Relaxed structures from a DFT study of an adlayer of SiF on Si-terminated PtSi(011) (axes b < a < c)

They can include metastable forms and reference structures, such as a clean host or a free molecule. Learned potentials proposed many of the starting structures, and made any amorphous part.

A slab (F20Pt48Si68), relaxed in rev-vdW-DF2 with the first 48 atoms held:
136
Lattice="13.2958 0 0 -5.9615 11.8844 0 0 0 25" pbc="T T F"
Si 6.135 1.099 6
Si 12.101 1.52 6
Si 1.321 4.07 6
Si 7.286 4.491 6
Si -3.494 7.041 6
Si 2.472 7.462 6
Si 4.988 10.012 6
Si -2.342 10.433 6
Pt 3.877 0.831 6.859
Pt 8.06 2.352 6.859
Pt -0.938 3.802 6.859
Pt 3.245 5.323 6.859
Pt 7.544 6.773 6.859
Pt -1.569 8.294 6.859
Pt 2.729 9.744 6.859
Pt 6.912 11.265 6.859
Pt 10.164 0.376 7.21
Pt 1.167 1.826 7.21
Pt 5.35 3.347 7.21
Pt 9.648 4.797 7.21
Pt 0.535 6.318 7.21
Pt 4.834 7.768 7.21
Pt -4.279 9.289 7.21
Pt 0.019 10.739 7.21
Si 7.906 0.108 8.069
Si 10.422 2.658 8.069
Si 3.091 3.079 8.069
Si 5.607 5.629 8.069
Si -1.723 6.051 8.069
Si 0.793 8.601 8.069
Si 6.758 9.022 8.069
Si -4.021 11.572 8.069
Si 4.608 0.151 9.099
Si 7.124 2.701 9.099
Si -0.206 3.122 9.099
Si 2.31 5.672 9.099
Si 8.275 6.093 9.099
Si -2.505 8.643 9.099
Si 3.461 9.065 9.099
Si 5.977 11.615 9.099
Pt 0.567 0.984 9.958
Pt 4.866 2.433 9.958
Pt 9.049 3.955 9.958
Pt 0.051 5.405 9.958
Pt 4.234 6.926 9.958
Pt 8.533 8.376 9.958
Pt -0.58 9.897 9.958
Pt 3.719 11.347 9.958
Pt 6.959 0.461 10.306
Pt 11.138 1.951 10.267
Pt 2.154 3.441 10.303
Pt 6.333 4.939 10.292
Pt -2.669 6.403 10.306
Pt 1.509 7.893 10.267
Pt 5.822 9.384 10.303
Pt -3.296 10.881 10.292
Si 2.906 1.289 11.124
Si -1.908 4.251 11.084
Si 6.573 7.231 11.124
Si 1.759 10.193 11.085
Si 8.877 1.707 11.218
Si 4.093 4.64 11.227
Si -0.752 7.649 11.218
Si 7.76 10.582 11.227
Si -0.36 1.23 12.204
Si 8.034 4.219 12.202
Si 0.792 4.651 12.22
Si 3.307 7.172 12.204
Si -1.594 10.162 12.202
Si 4.459 10.593 12.22
Si 5.581 1.685 12.255
Si 9.249 7.627 12.255
Pt 10.564 0.951 12.996
Pt 1.692 2.579 13.044
Pt 5.711 3.908 13.033
Pt 0.935 6.894 12.995
Pt 5.359 8.521 13.044
Pt -3.918 9.85 13.033
Pt 10.08 5.508 13.056
Pt 0.452 11.45 13.056
Pt -1.187 3.426 13.221
Pt 2.48 9.368 13.221
Pt 3.639 0.446 13.349
Pt 7.307 6.389 13.349
Pt 7.898 2.094 13.533
Pt -1.73 8.037 13.533
Pt 3.184 5.038 13.557
Pt 6.851 10.98 13.557
Si -0.966 5.781 14.186
Si 2.701 11.723 14.186
Si 1.436 0.364 14.303
Si 3.835 2.761 14.339
Si 9.784 3.376 14.319
Si 5.103 6.306 14.303
Si 7.503 8.703 14.339
Si 0.155 9.319 14.319
Si 0.369 2.683 15.053
Si 8.668 5.45 15.143
Si 4.036 8.624 15.053
Si -0.961 11.393 15.143
Si 11.317 1.921 15.234
Si 1.688 7.862 15.234
Si 7.612 3.315 15.753
Si -2.016 9.258 15.752
Si 2.76 5.776 15.857
Si 6.428 11.718 15.856
F 6.042 3.567 16.194
F -3.587 9.511 16.194
Si -1.174 5.491 16.544
Si 2.493 11.433 16.544
Si 3.147 2.129 16.603
Si 6.814 8.07 16.603
Si 0.923 1.153 16.684
F 1.673 4.881 16.672
Si 4.591 7.094 16.684
F 5.34 10.824 16.671
Si 9.879 5.777 17.122
Si 0.25 11.717 17.122
F -0.778 4.038 17.15
F 2.889 9.98 17.15
F 9.349 0.625 17.329
F 3.86 0.836 17.308
F -0.28 6.568 17.328
F 7.527 6.778 17.308
F 3.488 3.281 17.664
F 7.154 9.222 17.665
Si 8.728 3.803 17.864
Si -0.902 9.744 17.865
F 6.267 1.19 18.012
F -3.362 7.133 18.012
F 0.678 1.396 18.27
F 4.346 7.336 18.27
F 9.719 2.822 18.645
F 0.087 8.763 18.648
F 7.552 4.181 18.884
F -2.079 10.124 18.884

A slab (F20Pt48Si68), relaxed in rev-vdW-DF2 with the first 48 atoms held:
136
Lattice="13.2958 0 0 -5.9615 11.8844 0 0 0 25" pbc="T T F"
Si 6.135 1.099 6
Si 12.101 1.52 6
Si 1.321 4.07 6
Si 7.286 4.491 6
Si -3.494 7.041 6
Si 2.472 7.462 6
Si 4.988 10.012 6
Si -2.342 10.433 6
Pt 3.877 0.831 6.859
Pt 8.06 2.352 6.859
Pt -0.938 3.802 6.859
Pt 3.245 5.323 6.859
Pt 7.544 6.773 6.859
Pt -1.569 8.294 6.859
Pt 2.729 9.744 6.859
Pt 6.912 11.265 6.859
Pt 10.164 0.376 7.21
Pt 1.167 1.826 7.21
Pt 5.35 3.347 7.21
Pt 9.648 4.797 7.21
Pt 0.535 6.318 7.21
Pt 4.834 7.768 7.21
Pt -4.279 9.289 7.21
Pt 0.019 10.739 7.21
Si 7.906 0.108 8.069
Si 10.422 2.658 8.069
Si 3.091 3.079 8.069
Si 5.607 5.629 8.069
Si -1.723 6.051 8.069
Si 0.793 8.601 8.069
Si 6.758 9.022 8.069
Si -4.021 11.572 8.069
Si 4.608 0.151 9.099
Si 7.124 2.701 9.099
Si -0.206 3.122 9.099
Si 2.31 5.672 9.099
Si 8.275 6.093 9.099
Si -2.505 8.643 9.099
Si 3.461 9.065 9.099
Si 5.977 11.615 9.099
Pt 0.567 0.984 9.958
Pt 4.866 2.433 9.958
Pt 9.049 3.955 9.958
Pt 0.051 5.405 9.958
Pt 4.234 6.926 9.958
Pt 8.533 8.376 9.958
Pt -0.58 9.897 9.958
Pt 3.719 11.347 9.958
Pt 6.967 0.468 10.302
Pt 11.148 1.968 10.291
Pt 2.145 3.432 10.307
Pt 6.323 4.923 10.269
Pt -2.662 6.411 10.303
Pt 1.519 7.91 10.291
Pt 5.812 9.374 10.307
Pt -3.305 10.865 10.269
Si 2.906 1.28 11.086
Si -1.909 4.26 11.124
Si 6.574 7.222 11.086
Si 1.758 10.202 11.124
Si 8.906 1.669 11.22
Si 4.063 4.677 11.22
Si -0.722 7.612 11.22
Si 7.73 10.619 11.219
Si -0.447 1.249 12.202
Si 5.605 1.681 12.223
Si 8.118 4.204 12.202
Si 3.22 7.191 12.202
Si 9.272 7.623 12.223
Si -1.511 10.146 12.202
Si 0.767 4.657 12.255
Si 4.433 10.6 12.255
Pt 10.524 0.94 13.032
Pt 5.746 3.925 13.001
Pt 10.168 5.548 13.048
Pt 0.896 6.882 13.032
Pt -3.882 9.867 13.001
Pt 0.539 11.491 13.047
Pt 1.599 2.538 13.058
Pt 5.266 8.481 13.057
Pt 3.626 0.457 13.224
Pt 7.293 6.399 13.224
Pt -1.174 3.417 13.347
Pt 2.493 9.36 13.347
Pt 7.994 2.067 13.543
Pt 3.082 5.066 13.534
Pt -1.635 8.009 13.544
Pt 6.749 11.008 13.534
Si 3.846 2.811 14.191
Si 7.513 8.753 14.191
Si 1.298 0.409 14.318
Si 9.919 3.324 14.301
Si -0.98 5.733 14.333
Si 4.964 6.353 14.317
Si 0.289 9.267 14.301
Si 2.687 11.676 14.333
Si 0.183 2.482 15.147
Si 8.845 5.639 15.056
Si 3.85 8.424 15.146
Si -0.783 11.581 15.056
Si 6.495 4.904 15.245
Si -3.133 10.845 15.245
Si 12.423 0.344 15.754
Si 7.559 2.805 15.838
Si 2.793 6.287 15.753
Si -2.069 8.745 15.839
F 10.85 0.595 16.191
F 1.222 6.537 16.192
Si 7.305 8.459 16.549
F 6.454 1.908 16.629
Si 3.638 2.516 16.55
Si -1.673 5.111 16.594
F -3.175 7.849 16.63
Si 1.993 11.052 16.594
Si 9.41 4.092 16.668
Si -0.22 10.034 16.67
Si 1.394 2.802 17.128
Si 5.061 8.745 17.126
F 4.032 1.063 17.157
F 7.699 7.005 17.156
F 4.527 3.596 17.337
F -0.95 3.835 17.318
F 8.195 9.537 17.336
F 2.717 9.777 17.316
F 8.272 0.334 17.648
F -1.355 6.276 17.648
Si 0.23 0.836 17.87
Si 3.898 6.779 17.869
F 1.458 4.158 18.018
F 5.125 10.101 18.018
F 9.197 4.3 18.264
F -0.436 10.245 18.265
F 4.869 5.795 18.669
F -4.762 11.735 18.671
F 12.338 1.231 18.871
F 2.712 7.174 18.872

A slab (F20Pt48Si68), relaxed in rev-vdW-DF2 with the first 48 atoms held:
136
Lattice="13.2958 0 0 -5.9615 11.8844 0 0 0 25" pbc="T T F"
Si 6.135 1.099 6
Si 12.101 1.52 6
Si 1.321 4.07 6
Si 7.286 4.491 6
Si -3.494 7.041 6
Si 2.472 7.462 6
Si 4.988 10.012 6
Si -2.342 10.433 6
Pt 3.877 0.831 6.859
Pt 8.06 2.352 6.859
Pt -0.938 3.802 6.859
Pt 3.245 5.323 6.859
Pt 7.544 6.773 6.859
Pt -1.569 8.294 6.859
Pt 2.729 9.744 6.859
Pt 6.912 11.265 6.859
Pt 10.164 0.376 7.21
Pt 1.167 1.826 7.21
Pt 5.35 3.347 7.21
Pt 9.648 4.797 7.21
Pt 0.535 6.318 7.21
Pt 4.834 7.768 7.21
Pt -4.279 9.289 7.21
Pt 0.019 10.739 7.21
Si 7.906 0.108 8.069
Si 10.422 2.658 8.069
Si 3.091 3.079 8.069
Si 5.607 5.629 8.069
Si -1.723 6.051 8.069
Si 0.793 8.601 8.069
Si 6.758 9.022 8.069
Si -4.021 11.572 8.069
Si 4.608 0.151 9.099
Si 7.124 2.701 9.099
Si -0.206 3.122 9.099
Si 2.31 5.672 9.099
Si 8.275 6.093 9.099
Si -2.505 8.643 9.099
Si 3.461 9.065 9.099
Si 5.977 11.615 9.099
Pt 0.567 0.984 9.958
Pt 4.866 2.433 9.958
Pt 9.049 3.955 9.958
Pt 0.051 5.405 9.958
Pt 4.234 6.926 9.958
Pt 8.533 8.376 9.958
Pt -0.58 9.897 9.958
Pt 3.719 11.347 9.958
Pt 6.962 0.435 10.33
Pt 11.11 1.952 10.334
Pt 2.131 3.417 10.312
Pt 6.359 4.924 10.285
Pt -2.686 6.387 10.258
Pt 5.787 9.353 10.261
Pt -3.295 10.873 10.287
Pt 1.549 7.926 10.378
Si 2.869 1.293 11.139
Si -1.928 4.255 11.14
Si 4.116 4.628 11.091
Si 6.583 7.222 11.147
Si -0.721 7.619 11.081
Si 7.717 10.611 11.07
Si 8.862 1.7 11.209
Si 1.799 10.199 11.27
Si -0.458 1.349 12.16
Si 8.041 4.226 12.226
Si 3.284 7.228 12.206
Si 9.206 7.628 12.184
Si -1.531 10.252 12.172
Si 4.376 10.646 12.242
Si 5.545 1.7 12.262
Si 0.725 4.765 12.297
Pt 5.711 3.98 13.045
Pt 10.009 5.508 13.011
Pt 5.261 8.49 13.018
Pt -3.907 9.891 12.974
Pt 0.422 11.455 13.149
Pt 10.529 1.032 13.186
Pt 1.435 2.563 13.237
Pt 3.035 4.943 13.167
Pt 3.553 0.527 13.336
Pt -1.741 8.01 13.257
Pt 6.747 10.937 13.293
Pt -1.238 3.587 13.408
Pt 7.349 6.493 13.445
Pt 1.052 7.026 13.361
Pt 7.838 2.08 13.468
Pt 2.576 9.479 13.639
Si 5.067 6.141 14.12
Si -1.013 5.902 14.226
Si 0.164 9.188 14.213
Si 1.187 0.343 14.315
Si 3.693 2.855 14.3
Si 7.517 8.797 14.252
Si 9.849 3.316 14.37
Si 2.645 11.829 14.44
Si 11.878 0.473 15.132
Si -2.83 9.17 15.069
Si 5.083 0.061 15.208
Si 8.623 5.377 15.196
Si -0.128 2.445 15.271
Si 4.37 9.053 15.256
Si 2.237 7.383 15.37
Si 7.504 3.331 15.608
Si -3.11 11.443 15.825
F 5.704 1.383 15.929
F -3.498 8.091 16.107
Si 4.346 6.878 16.194
F 6.067 3.823 16.293
Si 0.006 10.145 16.323
Si -1.197 5.849 16.549
Si 7.382 9.149 16.614
Si 5.577 10.62 16.608
Si 3.291 2.722 16.726
F 1.391 7.786 16.703
Si 2.044 11.231 16.672
F 0.123 5.101 17.108
F 3.281 4.356 17.153
Si 9.908 5.232 17.167
F -1.122 7.317 17.194
Si 1.026 2.264 17.321
F 7.042 7.738 17.331
F 10.169 1.892 17.369
Si 9.03 3.053 17.405
F -4.761 9.786 17.54
F 2.93 10.131 17.467
F 7.803 0.522 17.748
F -0.707 9.761 17.711
F 0.765 0.734 17.769
F 4.255 2.172 17.887
F 5.199 11.026 18.121
Si 4.562 5.691 18.425
F 9.495 6.214 18.388
F 0.613 3.08 18.633
F 8.364 2.954 18.863
F 3.234 6.314 19.105

A slab (F20Pt48Si68), relaxed in rev-vdW-DF2 with the first 48 atoms held:
136
Lattice="13.2958 0 0 -5.9615 11.8844 0 0 0 25" pbc="T T F"
Si 6.135 1.099 6
Si 12.101 1.52 6
Si 1.321 4.07 6
Si 7.286 4.491 6
Si -3.494 7.041 6
Si 2.472 7.462 6
Si 4.988 10.012 6
Si -2.342 10.433 6
Pt 3.877 0.831 6.859
Pt 8.06 2.352 6.859
Pt -0.938 3.802 6.859
Pt 3.245 5.323 6.859
Pt 7.544 6.773 6.859
Pt -1.569 8.294 6.859
Pt 2.729 9.744 6.859
Pt 6.912 11.265 6.859
Pt 10.164 0.376 7.21
Pt 1.167 1.826 7.21
Pt 5.35 3.347 7.21
Pt 9.648 4.797 7.21
Pt 0.535 6.318 7.21
Pt 4.834 7.768 7.21
Pt -4.279 9.289 7.21
Pt 0.019 10.739 7.21
Si 7.906 0.108 8.069
Si 10.422 2.658 8.069
Si 3.091 3.079 8.069
Si 5.607 5.629 8.069
Si -1.723 6.051 8.069
Si 0.793 8.601 8.069
Si 6.758 9.022 8.069
Si -4.021 11.572 8.069
Si 4.608 0.151 9.099
Si 7.124 2.701 9.099
Si -0.206 3.122 9.099
Si 2.31 5.672 9.099
Si 8.275 6.093 9.099
Si -2.505 8.643 9.099
Si 3.461 9.065 9.099
Si 5.977 11.615 9.099
Pt 0.567 0.984 9.958
Pt 4.866 2.433 9.958
Pt 9.049 3.955 9.958
Pt 0.051 5.405 9.958
Pt 4.234 6.926 9.958
Pt 8.533 8.376 9.958
Pt -0.58 9.897 9.958
Pt 3.719 11.347 9.958
Pt 6.932 0.448 10.306
Pt 11.162 1.974 10.341
Pt 2.121 3.402 10.338
Pt 6.368 4.931 10.315
Pt -2.685 6.361 10.294
Pt 1.503 7.889 10.305
Pt 5.79 9.352 10.278
Pt -3.291 10.869 10.278
Si 4.123 4.629 11.018
Si 8.894 1.681 11.077
Si -0.752 7.612 11.108
Si 1.723 10.2 11.118
Si 7.736 10.609 11.101
Si 2.887 1.271 11.183
Si -1.886 4.258 11.216
Si 6.576 7.231 11.158
Si -0.436 1.335 12.239
Si 8.106 4.297 12.196
Si 3.191 7.233 12.162
Si 9.234 7.652 12.187
Si -1.519 10.286 12.221
Si 4.37 10.633 12.216
Si 5.543 1.79 12.257
Si 0.659 4.642 12.321
Pt 3.01 4.944 13.042
Pt 5.138 8.443 13.021
Pt -3.836 9.924 12.993
Pt 10.034 5.54 13.088
Pt 10.512 1.002 13.153
Pt 7.857 2.023 13.198
Pt 5.863 4.075 13.231
Pt 0.923 6.947 13.236
Pt 1.518 2.478 13.276
Pt -1.742 8.013 13.302
Pt 2.444 9.518 13.336
Pt 6.692 10.908 13.327
Pt 0.382 11.533 13.257
Pt 3.659 0.595 13.422
Pt 7.321 6.667 13.429
Pt -1.233 3.498 13.558
Si 4.965 6.177 14.142
Si 1.363 0.133 14.235
Si 9.759 3.253 14.21
Si 0.193 9.138 14.176
Si 3.868 3.026 14.345
Si -1.054 5.864 14.383
Si 7.461 8.897 14.391
Si 2.59 11.763 14.372
Si 11.745 0.266 15.117
Si 3.694 8.397 15.093
Si 8.657 5.662 15.163
Si -2.832 9.269 15.165
Si 2.147 6.592 15.315
Si 5.072 0.157 15.369
Si 7.033 3.91 15.364
Si -0.851 2.407 15.736
Si 1.401 2.664 15.76
Si 2.835 4.412 16.081
F -3.284 8.058 16.163
Si 5.179 7.118 16.33
Si -0.027 10.066 16.255
Si -3.719 11.193 16.27
F 5.025 11.39 16.314
Si 8.93 3.031 16.41
F 6.013 4.52 16.505
F 1.2 7.172 16.538
Si 2.092 11.013 16.632
Si -1.28 5.768 16.778
Si 7.005 8.506 16.752
F 9.412 1.657 17.11
Si 9.774 5.093 17.148
F 11.721 2.745 17.152
Si 2.63 1.384 17.348
F 3.102 9.93 17.276
F -4.79 10.535 17.333
F -0.099 4.869 17.407
Si 4.944 1.274 17.491
F 3.292 4.327 17.637
F -0.652 9.48 17.61
F 6.211 9.565 17.649
F 4.495 6.645 17.705
F -1.252 7.096 17.656
F 8.063 7.831 17.734
F 7.73 0.103 17.866
F 5.923 2.443 17.961
F 5.124 0.137 18.614
F 9.267 5.582 18.59
F 1.841 1.444 18.755

A slab (F20Pt48Si68), relaxed in rev-vdW-DF2 with the first 48 atoms held:
136
Lattice="13.2958 0 0 -5.9615 11.8844 0 0 0 25" pbc="T T F"
Si 6.135 1.099 6
Si 12.101 1.52 6
Si 1.321 4.07 6
Si 7.286 4.491 6
Si -3.494 7.041 6
Si 2.472 7.462 6
Si 4.988 10.012 6
Si -2.342 10.433 6
Pt 3.877 0.831 6.859
Pt 8.06 2.352 6.859
Pt -0.938 3.802 6.859
Pt 3.245 5.323 6.859
Pt 7.544 6.773 6.859
Pt -1.569 8.294 6.859
Pt 2.729 9.744 6.859
Pt 6.912 11.265 6.859
Pt 10.164 0.376 7.21
Pt 1.167 1.826 7.21
Pt 5.35 3.347 7.21
Pt 9.648 4.797 7.21
Pt 0.535 6.318 7.21
Pt 4.834 7.768 7.21
Pt -4.279 9.289 7.21
Pt 0.019 10.739 7.21
Si 7.906 0.108 8.069
Si 10.422 2.658 8.069
Si 3.091 3.079 8.069
Si 5.607 5.629 8.069
Si -1.723 6.051 8.069
Si 0.793 8.601 8.069
Si 6.758 9.022 8.069
Si -4.021 11.572 8.069
Si 4.608 0.151 9.099
Si 7.124 2.701 9.099
Si -0.206 3.122 9.099
Si 2.31 5.672 9.099
Si 8.275 6.093 9.099
Si -2.505 8.643 9.099
Si 3.461 9.065 9.099
Si 5.977 11.615 9.099
Pt 0.567 0.984 9.958
Pt 4.866 2.433 9.958
Pt 9.049 3.955 9.958
Pt 0.051 5.405 9.958
Pt 4.234 6.926 9.958
Pt 8.533 8.376 9.958
Pt -0.58 9.897 9.958
Pt 3.719 11.347 9.958
Pt 6.918 0.418 10.28
Pt 2.104 3.389 10.279
Pt -2.71 6.36 10.28
Pt 5.771 9.331 10.279
Pt 11.209 2.026 10.408
Pt 6.394 4.997 10.407
Pt 1.58 7.968 10.408
Pt -3.234 10.939 10.408
Si 8.94 1.648 10.956
Si 4.125 4.619 10.956
Si -0.689 7.59 10.956
Si 7.793 10.561 10.956
Si 2.862 1.323 11.376
Si -1.952 4.294 11.376
Si 6.529 7.265 11.375
Si 1.714 10.236 11.376
Si -0.487 1.23 12.204
Si 7.995 4.202 12.204
Si 3.179 7.172 12.204
Si -1.634 10.144 12.204
Si 5.31 1.677 12.29
Si 0.496 4.648 12.29
Si 8.978 7.62 12.29
Si 4.163 10.591 12.289
Pt 7.662 1.875 12.874
Pt 2.848 4.845 12.874
Pt -1.966 7.816 12.874
Pt 6.515 10.787 12.874
Pt 1.325 2.445 13.125
Pt 9.807 5.417 13.125
Pt 4.991 8.388 13.123
Pt 0.178 11.36 13.126
Pt 10.587 1.076 13.18
Pt 5.773 4.048 13.18
Pt 0.958 7.018 13.181
Pt -3.855 9.99 13.18
Pt 3.584 0.763 14.011
Pt -1.229 3.733 14.011
Pt 7.251 6.706 14.007
Pt 2.437 9.676 14.008
Si 1.222 0.145 14.143
Si 9.704 3.116 14.143
Si 4.889 6.088 14.142
Si 0.075 9.059 14.143
Si 8.537 0.197 14.401
Si 3.724 3.168 14.402
Si -1.091 6.139 14.402
Si 7.391 9.111 14.401
Si 10.946 0.337 15.449
Si 6.131 3.308 15.45
Si -3.498 9.249 15.449
Si 1.316 6.279 15.45
Si 0.719 2.8 15.6
Si 9.202 5.771 15.598
Si 4.385 8.742 15.597
Si -0.429 11.714 15.6
Si 8.199 2.218 15.767
Si 3.385 5.189 15.768
Si -1.43 8.16 15.768
Si 7.052 11.131 15.768
Si 2.7 1.548 16.355
Si -2.113 4.519 16.356
Si 6.366 7.49 16.354
Si 1.551 10.461 16.354
F 10.742 1.542 16.529
F -0.169 1.698 16.466
F 5.928 4.515 16.529
F 8.313 4.669 16.464
F 1.112 7.485 16.53
F 3.497 7.64 16.465
F -3.702 10.455 16.529
F -1.318 10.612 16.466
Si 4.966 1.762 16.814
Si 0.152 4.732 16.814
Si 8.632 7.703 16.812
Si 3.818 10.675 16.811
F 8.303 1.993 17.36
F 3.489 4.964 17.361
F -1.326 7.936 17.361
F 7.156 10.906 17.361
F 2.116 0.792 17.655
F 10.597 3.765 17.657
F 5.781 6.736 17.656
F 0.968 9.708 17.657
F 5.512 1.932 18.318
F 0.699 4.903 18.317
F 9.178 7.874 18.315
F 4.364 10.845 18.314

A slab (F20Pt48Si68), relaxed in rev-vdW-DF2 with the first 48 atoms held:
136
Lattice="13.2958 0 0 -5.9615 11.8844 0 0 0 25" pbc="T T F"
Si 6.135 1.099 6
Si 12.101 1.52 6
Si 1.321 4.07 6
Si 7.286 4.491 6
Si -3.494 7.041 6
Si 2.472 7.462 6
Si 4.988 10.012 6
Si -2.342 10.433 6
Pt 3.877 0.831 6.859
Pt 8.06 2.352 6.859
Pt -0.938 3.802 6.859
Pt 3.245 5.323 6.859
Pt 7.544 6.773 6.859
Pt -1.569 8.294 6.859
Pt 2.729 9.744 6.859
Pt 6.912 11.265 6.859
Pt 10.164 0.376 7.21
Pt 1.167 1.826 7.21
Pt 5.35 3.347 7.21
Pt 9.648 4.797 7.21
Pt 0.535 6.318 7.21
Pt 4.834 7.768 7.21
Pt -4.279 9.289 7.21
Pt 0.019 10.739 7.21
Si 7.906 0.108 8.069
Si 10.422 2.658 8.069
Si 3.091 3.079 8.069
Si 5.607 5.629 8.069
Si -1.723 6.051 8.069
Si 0.793 8.601 8.069
Si 6.758 9.022 8.069
Si -4.021 11.572 8.069
Si 4.608 0.151 9.099
Si 7.124 2.701 9.099
Si -0.206 3.122 9.099
Si 2.31 5.672 9.099
Si 8.275 6.093 9.099
Si -2.505 8.643 9.099
Si 3.461 9.065 9.099
Si 5.977 11.615 9.099
Pt 0.567 0.984 9.958
Pt 4.866 2.433 9.958
Pt 9.049 3.955 9.958
Pt 0.051 5.405 9.958
Pt 4.234 6.926 9.958
Pt 8.533 8.376 9.958
Pt -0.58 9.897 9.958
Pt 3.719 11.347 9.958
Pt 6.973 0.475 10.264
Pt 11.151 1.969 10.268
Pt 2.159 3.446 10.264
Pt 6.336 4.94 10.268
Pt -2.655 6.417 10.265
Pt 1.522 7.911 10.268
Pt 5.826 9.389 10.264
Pt -3.293 10.882 10.268
Si 2.966 1.269 11.155
Si 8.898 1.666 11.25
Si -1.849 4.24 11.155
Si 4.083 4.637 11.25
Si 6.633 7.211 11.155
Si 1.818 10.182 11.155
Si -0.731 7.608 11.25
Si 7.75 10.579 11.251
Si 5.532 1.646 12.212
Si 0.717 4.616 12.211
Si 9.199 7.588 12.211
Si 4.384 10.559 12.212
Si -0.445 1.146 12.253
Si 8.037 4.119 12.253
Si 3.223 7.089 12.253
Si -1.592 10.061 12.253
Pt 1.497 2.448 12.82
Pt 9.979 5.42 12.822
Pt 5.165 8.391 12.821
Pt 0.35 11.362 12.821
Pt 10.599 0.921 12.943
Pt 5.785 3.894 12.943
Pt 0.971 6.864 12.943
Pt -3.843 9.835 12.943
Pt 3.641 0.439 13.462
Pt -1.174 3.409 13.463
Pt 7.308 6.382 13.462
Pt 2.493 9.351 13.463
Pt 7.955 1.878 13.633
Pt 3.143 4.851 13.635
Pt -1.673 7.821 13.634
Pt 6.811 10.794 13.637
Si 1.366 0.328 14.159
Si 9.846 3.297 14.156
Si 5.033 6.27 14.157
Si 0.217 9.239 14.158
Si 4.256 2.649 14.481
Si -0.557 5.619 14.482
Si 7.925 8.591 14.482
Si 3.108 11.561 14.48
Si 1.912 2.967 15.118
Si -2.902 5.944 15.12
Si 5.581 8.913 15.119
Si 0.763 11.883 15.119
Si 12.01 2.346 15.694
Si 7.194 5.318 15.693
Si 2.381 8.287 15.694
Si -2.436 11.26 15.693
F 5.761 1.099 15.903
F 0.951 4.067 15.903
F 9.428 7.042 15.902
F 4.616 10.012 15.902
Si 10.317 0.776 16.177
Si 5.502 3.748 16.177
Si 0.689 6.717 16.178
Si -4.127 9.69 16.179
Si 8.434 2.113 16.259
Si 3.622 5.087 16.259
Si -1.195 8.053 16.261
Si 7.286 11.025 16.263
Si 0.728 1.288 16.433
Si 9.21 4.262 16.429
Si 4.399 7.234 16.433
Si -0.421 10.202 16.43
F 3.256 0.476 16.89
F -1.557 3.446 16.89
F 6.921 6.417 16.89
F 2.11 9.388 16.89
F 7.66 1.452 17.525
F 2.845 4.426 17.524
F -1.97 7.389 17.526
F 6.509 10.364 17.527
F 10.473 0.189 17.668
F 5.66 3.16 17.667
F 0.844 6.13 17.67
F -3.965 9.102 17.669
F 1.059 1.736 17.943
F 9.538 4.704 17.941
F 4.726 7.677 17.944
F -0.091 10.647 17.941
